Relaxed crystal structures

LaNi4CuH6 (P3m1), relaxed in r2SCAN:
{"group": "P3m1", "cell": {"a": 5.403, "c": 4.137}, "sites": [["La", "1a", 0, 0, 0], ["Ni", "1b", "1/3", "2/3", 0.0528], ["Ni", "3d", 0.49, 0.51, 0.5313], ["Cu", "1c", "2/3", "1/3", 0.0683], ["H", "3d", 0.4954, 0.5046, 0.9315], ["H", "3d", 0.8394, 0.1606, 0.4924]]}

Mn4Ni3CuSb4 (P-43m), relaxed in r2SCAN:
{"group": "P-43m", "cell": {"a": 5.938}, "sites": [["Cu", "1a", 0, 0, 0], ["Ni", "3c", 0, 0.5, 0.5], ["Mn", "4e", 0.2532, 0.2532, 0.2532], ["Sb", "4e", 0.7466, 0.7466, 0.7466]]}

MnNi2CuH (P4/mmm), relaxed in r2SCAN:
{"group": "P4/mmm", "cell": {"a": 3.66, "c": 3.625}, "sites": [["Mn", "1a", 0, 0, 0], ["Cu", "1c", 0.5, 0.5, 0], ["Ni", "2e", 0, 0.5, 0.5], ["H", "1d", 0.5, 0.5, 0.5]]}

Mn2Ni4CuAl (I4/mmm), relaxed in r2SCAN:
{"group": "I4/mmm", "cell": {"a": 5.42, "c": 6.408}, "sites": [["Al", "2a", 0, 0, 0], ["Cu", "2b", 0, 0, 0.5], ["Mn", "4c", 0, 0.5, 0], ["Ni", "8f", 0.25, 0.25, 0.25]]}

Mn4Ni3CuP4 (P-43m), relaxed in r2SCAN:
{"group": "P-43m", "cell": {"a": 5.497}, "sites": [["Cu", "1a", 0, 0, 0], ["Ni", "3c", 0, 0.5, 0.5], ["Mn", "4e", 0.253, 0.253, 0.253], ["P", "4e", 0.7452, 0.7452, 0.7452]]}

Mn2Ni4CuSb (I4/mmm), relaxed in r2SCAN:
{"group": "I4/mmm", "cell": {"a": 5.541, "c": 6.654}, "sites": [["Sb", "2a", 0, 0, 0], ["Cu", "2b", 0, 0, 0.5], ["Mn", "4c", 0, 0.5, 0], ["Ni", "8f", 0.25, 0.25, 0.25]]}

MnNi5CuAl (Immm), relaxed in r2SCAN:
{"group": "Immm", "cell": {"a": 5.069, "b": 5.066, "c": 6.967}, "sites": [["Mn", "2a", 0, 0, 0], ["Al", "2c", 0.5, 0.5, 0], ["Cu", "2b", 0, 0.5, 0.5], ["Ni", "2d", 0.5, 0, 0.5], ["Ni", "8k", 0.25, 0.25, 0.25]]}

MnNi6CuH (F-43m), relaxed in r2SCAN:
{"group": "F-43m", "cell": {"a": 7.104}, "sites": [["Mn", "4a", 0, 0, 0], ["Cu", "4b", 0.5, 0.5, 0.5], ["Ni", "24g", 0.9968, 0.25, 0.25], ["H", "4c", 0.25, 0.25, 0.25]]}

MnNi6CuH2 (Fm-3m), relaxed in r2SCAN:
{"group": "Fm-3m", "cell": {"a": 7.167}, "sites": [["Mn", "4a", 0, 0, 0], ["Cu", "4b", 0.5, 0.5, 0.5], ["Ni", "24d", 0, 0.25, 0.25], ["H", "8c", 0.25, 0.25, 0.25]]}
